Relaxed structures: P63/mmc Mg(10-10) on Fm-3m PbSe(100)

6 cells of Mg(10-10) on 5 of PbSe(100), with [1-210] along [001]; the film is strained by −2.2% and −2.2% in the plane and +1.5% along its normal. The learned potential PET-MAD placed the film on the substrate, for up to three pairs of terminations. DFT then relaxed up to 6 Å on each side of the interface, with the rest of the substrate held and the rest of the film rigid, and the same atoms of each slab alone.

The interface (Mg60Pb40Se40), relaxed in r2SCAN+rVV10:
140
Lattice="4.3452 4.3452 0 -13.0356 8.6904 0 0 0 50.4" pbc="T T F"
Pb -2.178 2.171 7.299
Pb 2.167 2.171 7.299
Se -4.348 4.338 7.278
Se -0.003 4.338 7.278
Pb -6.523 6.516 7.299
Pb -2.178 6.516 7.299
Se -8.693 8.683 7.278
Se -4.348 8.683 7.278
Pb -6.523 10.861 7.299
Se -8.693 13.028 7.278
Se -2.177 2.169 10.183
Se 2.168 2.169 10.183
Pb -4.349 4.345 10.176
Pb -0.003 4.345 10.176
Pb 4.342 4.345 10.176
Se -6.522 6.514 10.183
Se -2.177 6.514 10.183
Pb -8.694 8.69 10.176
Pb -4.349 8.69 10.176
Se -6.522 10.859 10.183
Se 0 0 13.385
Pb -2.173 2.173 13.385
Pb 2.173 2.173 13.385
Se -4.345 4.345 13.385
Se 0 4.345 13.385
Pb -6.518 6.518 13.385
Pb -2.173 6.518 13.385
Se -8.69 8.69 13.385
Se -4.345 8.69 13.385
Pb -6.518 10.863 13.385
Pb 0 0 16.458
Se -2.173 2.173 16.458
Se 2.173 2.173 16.458
Pb -4.345 4.345 16.458
Pb 0 4.345 16.458
Se -6.518 6.518 16.458
Se -2.173 6.518 16.458
Pb -8.69 8.69 16.458
Pb -4.345 8.69 16.458
Se -6.518 10.863 16.458
Se 0 0 19.53
Pb -2.173 2.173 19.53
Pb 2.173 2.173 19.53
Se -4.345 4.345 19.53
Se 0 4.345 19.53
Pb -6.518 6.518 19.53
Pb -2.173 6.518 19.53
Se -8.69 8.69 19.53
Se -4.345 8.69 19.53
Pb -6.518 10.863 19.53
Pb 0 0 22.603
Se -2.173 2.173 22.603
Se 2.173 2.173 22.603
Pb -4.345 4.345 22.603
Pb 0 4.345 22.603
Se -6.518 6.518 22.603
Se -2.173 6.518 22.603
Pb -8.69 8.69 22.603
Pb -4.345 8.69 22.603
Se -6.518 10.863 22.603
Pb -2.227 2.211 25.577
Se -0.002 4.345 25.581
Pb -6.486 6.473 25.574
Se -4.353 8.692 25.576
Se -4.349 4.347 25.706
Se 4.333 4.34 25.656
Pb -2.174 6.514 25.702
Se -8.694 8.685 25.665
Pb -10.837 10.812 25.669
Pb -6.568 10.893 25.676
Pb 0.019 4.27 28.604
Pb -4.381 8.679 28.593
Se -2.198 6.508 28.735
Pb -0.165 0.122 28.77
Pb -8.599 8.534 28.795
Se -2.265 2.215 28.939
Se -6.499 6.452 28.939
Pb -4.372 4.342 29.028
Se -10.804 10.754 29.003
Se -6.651 10.947 29.047
Mg -10.93 8.695 31.091
Mg -8.762 10.867 31.086
Mg -1.502 3.56 31.272
Mg -7.311 5.141 31.282
Mg 0.724 5.789 31.271
Mg -5.196 7.253 31.281
Mg -2.235 6.523 31.692
Mg -5.864 10.15 32.022
Mg 1.383 2.899 32.059
Mg -0.732 0.669 32.192
Mg -4.405 4.349 32.247
Mg -8.086 8.028 32.203
Mg -9.877 9.813 33.917
Mg -7.636 11.916 33.915
Mg -2.583 2.52 33.979
Mg -0.455 4.74 33.973
Mg -6.236 6.176 33.983
Mg -4.027 8.309 33.975
Mg 0.301 1.809 34.931
Mg 2.47 3.984 34.93
Mg -3.325 5.432 34.923
Mg -9.124 6.888 34.928
Mg -1.152 7.612 34.921
Mg -6.949 9.059 34.929
Mg -1.514 3.625 36.769
Mg -7.308 5.074 36.769
Mg 0.659 5.798 36.769
Mg -5.135 7.246 36.769
Mg -10.928 8.695 36.769
Mg -8.756 10.867 36.769
Mg -0.791 0.728 37.721
Mg 1.382 2.9 37.721
Mg -4.412 4.349 37.721
Mg -2.239 6.521 37.721
Mg -8.033 7.97 37.721
Mg -5.86 10.142 37.721
Mg -2.599 2.539 39.549
Mg -0.426 4.712 39.549
Mg -6.22 6.16 39.549
Mg -4.048 8.333 39.549
Mg -9.841 9.781 39.549
Mg -7.668 11.954 39.549
Mg 0.297 1.814 40.474
Mg 2.469 3.986 40.474
Mg -3.324 5.435 40.474
Mg -9.118 6.883 40.474
Mg -1.152 7.607 40.474
Mg -6.945 9.056 40.474
Mg -1.515 3.619 42.358
Mg -7.308 5.068 42.358
Mg 0.658 5.792 42.358
Mg -5.136 7.24 42.358
Mg -10.929 8.689 42.358
Mg -8.757 10.861 42.358
Mg -0.789 0.724 43.211
Mg 1.383 2.897 43.211
Mg -4.41 4.345 43.211
Mg -2.238 6.518 43.211
Mg -8.031 7.966 43.211
Mg -5.859 10.139 43.211

The strained slab of P63/mmc Mg(10-10) alone (Mg60), relaxed in r2SCAN+rVV10:
60
Lattice="4.3452 4.3452 0 -13.0356 8.6904 0 0 0 25.6" pbc="T T F"
Mg -1.519 3.624 6.749
Mg -7.313 5.072 6.749
Mg 0.654 5.797 6.749
Mg -5.14 7.245 6.749
Mg -10.934 8.693 6.749
Mg -8.761 10.866 6.749
Mg -0.795 0.727 7.62
Mg 1.378 2.9 7.62
Mg -4.416 4.348 7.62
Mg -2.243 6.521 7.62
Mg -8.037 7.969 7.62
Mg -5.864 10.142 7.62
Mg -2.606 2.539 9.526
Mg -0.433 4.711 9.526
Mg -6.227 6.16 9.526
Mg -4.054 8.332 9.526
Mg -9.848 9.781 9.526
Mg -7.675 11.953 9.526
Mg 0.291 1.815 10.465
Mg 2.464 3.987 10.465
Mg -3.33 5.436 10.465
Mg -9.124 6.884 10.465
Mg -1.157 7.608 10.465
Mg -6.951 9.057 10.465
Mg -1.52 3.625 12.323
Mg -7.314 5.073 12.323
Mg 0.652 5.798 12.323
Mg -5.142 7.246 12.323
Mg -10.935 8.694 12.323
Mg -8.762 10.867 12.323
Mg -0.798 0.727 13.275
Mg 1.375 2.9 13.275
Mg -4.418 4.348 13.275
Mg -2.246 6.521 13.275
Mg -8.04 7.969 13.275
Mg -5.867 10.142 13.275
Mg -2.606 2.539 15.103
Mg -0.433 4.711 15.103
Mg -6.227 6.16 15.103
Mg -4.054 8.332 15.103
Mg -9.848 9.781 15.103
Mg -7.675 11.953 15.103
Mg 0.29 1.813 16.028
Mg 2.463 3.986 16.028
Mg -3.331 5.434 16.028
Mg -9.124 6.883 16.028
Mg -1.158 7.607 16.028
Mg -6.952 9.055 16.028
Mg -1.521 3.619 17.912
Mg -7.315 5.067 17.912
Mg 0.651 5.792 17.912
Mg -5.142 7.24 17.912
Mg -10.936 8.688 17.912
Mg -8.763 10.861 17.912
Mg -0.796 0.724 18.765
Mg 1.377 2.896 18.765
Mg -4.417 4.345 18.765
Mg -2.244 6.517 18.765
Mg -8.038 7.965 18.765
Mg -5.865 10.138 18.765
